Relaxed point defects in Fe5Co4 (I4/mmm)

Each is one defect in a periodic cell, named by the atoms that it adds and removes. Nearby atoms may have rearranged, and its site needn't be the most stable one. Unless it was free, the lattice is the bulk crystal's, which may come from another functional.

V in place of one Fe atom (Co32Fe39V, net moment 166.1 μB), relaxed in r2SCAN:
72
Lattice="8.5232 0 -5.6498 0 -8.5232 -5.6498 -8.5232 0 -5.6498" pbc="T T T"
Fe -2.81 -8.521 -14.125
Fe 0 -8.521 -14.12
Fe 2.818 -8.521 -14.112
Fe 0 -5.703 -14.12
Fe -4.251 -7.07 -12.72
Co -1.418 -7.1 -12.711
Co 1.423 -7.1 -12.71
Fe 4.265 -7.074 -12.709
Fe -1.446 -4.259 -12.709
Fe 1.451 -4.259 -12.71
Fe -8.519 -8.521 -11.298
V -5.653 -8.521 -11.298
Fe -2.797 -8.521 -11.298
Fe 0.006 -8.521 -11.298
Fe 2.817 -8.521 -11.298
Fe 5.712 -8.521 -11.298
Co -2.838 -5.681 -11.298
Fe 0.004 -5.707 -11.298
Co 2.844 -5.68 -11.298
Co -2.839 -2.839 -11.298
Fe 0 -2.815 -11.298
Co -7.114 -7.092 -9.874
Fe -4.251 -7.07 -9.876
Co -1.418 -7.1 -9.886
Co 1.423 -7.1 -9.887
Fe 4.265 -7.074 -9.888
Co 7.105 -7.1 -9.888
Fe -4.26 -4.262 -9.887
Fe -1.446 -4.259 -9.888
Fe 1.451 -4.259 -9.886
Fe 4.263 -4.258 -9.887
Co -1.418 -1.419 -9.887
Co 1.409 -1.428 -9.874
Fe -2.81 -8.521 -8.472
Fe 0 -8.521 -8.476
Fe 2.818 -8.521 -8.485
Co -5.677 -5.679 -8.47
Co -2.834 -5.677 -8.469
Fe 0 -5.703 -8.477
Co 2.846 -5.679 -8.477
Co 5.689 -5.677 -8.478
Co -5.677 -2.841 -8.477
Co -2.834 -2.842 -8.478
Fe 0 -2.817 -8.47
Co 2.846 -2.841 -8.47
Co 5.689 -2.842 -8.469
Co -1.418 -7.1 -7.059
Co 1.409 -7.092 -7.073
Fe -4.26 -4.258 -7.06
Fe -1.446 -4.26 -7.059
Fe 1.451 -4.261 -7.06
Fe 4.263 -4.262 -7.06
Co -7.114 -1.428 -7.073
Fe -4.251 -1.449 -7.071
Co -1.418 -1.42 -7.061
Co 1.423 -1.419 -7.06
Fe 4.265 -1.446 -7.059
Co 7.105 -1.419 -7.059
Co -2.839 -5.68 -5.649
Fe 0 -5.704 -5.648
Co 2.845 -5.675 -5.649
Co -5.678 -2.844 -5.649
Co -2.838 -2.838 -5.649
Fe 0.004 -2.812 -5.649
Co 2.843 -2.839 -5.649
Fe -1.446 -4.26 -4.239
Fe 1.451 -4.261 -4.237
Fe -4.251 -1.449 -4.227
Co -1.418 -1.42 -4.236
Co 1.423 -1.419 -4.237
Fe 4.265 -1.446 -4.238
Fe 0 -2.817 -2.827

V in place of one Co atom (Co31Fe40V, net moment 166.6 μB), relaxed in r2SCAN:
72
Lattice="8.5232 0 -5.6498 0 -8.5232 -5.6498 -8.5232 0 -5.6498" pbc="T T T"
Fe -0.002 -5.71 -14.122
Fe -4.248 -7.091 -12.728
Co -1.422 -7.102 -12.711
Co 1.42 -7.103 -12.712
Fe 4.262 -7.076 -12.71
Fe -1.447 -4.262 -12.712
Fe 1.447 -4.262 -12.71
Fe 0.001 -8.522 -11.3
Fe 2.814 -8.522 -11.3
Fe 5.708 -8.522 -11.3
Co -2.836 -5.681 -11.3
Fe 0.001 -5.709 -11.3
Co 2.84 -5.683 -11.3
Fe 0.001 -2.815 -11.3
Co -7.12 -7.12 -9.873
Fe -4.248 -7.091 -9.871
Co -1.422 -7.102 -9.889
Co 1.42 -7.103 -9.887
Fe 4.262 -7.076 -9.889
Co 7.104 -7.103 -9.887
Fe -1.447 -4.262 -9.888
Fe 1.447 -4.262 -9.889
Fe 4.262 -4.261 -9.89
Fe -4.242 -4.242 -9.867
Co -1.421 -1.421 -9.889
Co 1.42 -1.42 -9.887
Co -5.68 -5.68 -8.467
Co -2.838 -5.682 -8.471
Fe -0.002 -5.71 -8.478
Co 2.843 -5.68 -8.483
Co 5.686 -5.682 -8.478
Co -5.682 -2.838 -8.471
Co -2.835 -2.835 -8.468
Fe -0.004 -2.813 -8.479
Co 2.841 -2.838 -8.478
Co 5.688 -2.835 -8.481
Fe -2.813 -0.004 -8.479
Fe -0.008 -0.008 -8.466
Fe 2.813 -0.002 -8.472
Co -1.42 -7.103 -7.062
Co 1.403 -7.12 -7.076
Fe -4.261 -4.261 -7.059
Fe -1.447 -4.261 -7.061
Fe 1.432 -4.248 -7.079
Fe 4.281 -4.242 -7.082
Co -7.103 -1.42 -7.062
Fe -4.261 -1.447 -7.061
Co -1.421 -1.421 -7.059
Co 1.421 -1.422 -7.061
Fe 4.261 -1.447 -7.062
Co 7.102 -1.421 -7.06
Co -2.842 -5.683 -5.65
Fe -0.006 -5.705 -5.65
V 2.841 -5.682 -5.65
Co -5.683 -2.842 -5.65
Co -2.841 -2.841 -5.65
Fe -0.001 -2.813 -5.65
Co 2.842 -2.836 -5.65
Co 5.685 -2.838 -5.65
Fe -5.705 -0.006 -5.65
Fe -2.813 -0.001 -5.65
Fe 8.52 -0.003 -5.65
Fe -1.447 -4.261 -4.238
Fe 1.432 -4.248 -4.221
Fe -4.261 -1.447 -4.238
Co -1.421 -1.421 -4.241
Co 1.421 -1.422 -4.239
Fe 4.261 -1.447 -4.238
Fe -0.004 -2.813 -2.821
Fe -2.813 -0.004 -2.821
Fe -0.008 -0.008 -2.833
Fe 2.813 -0.002 -2.828
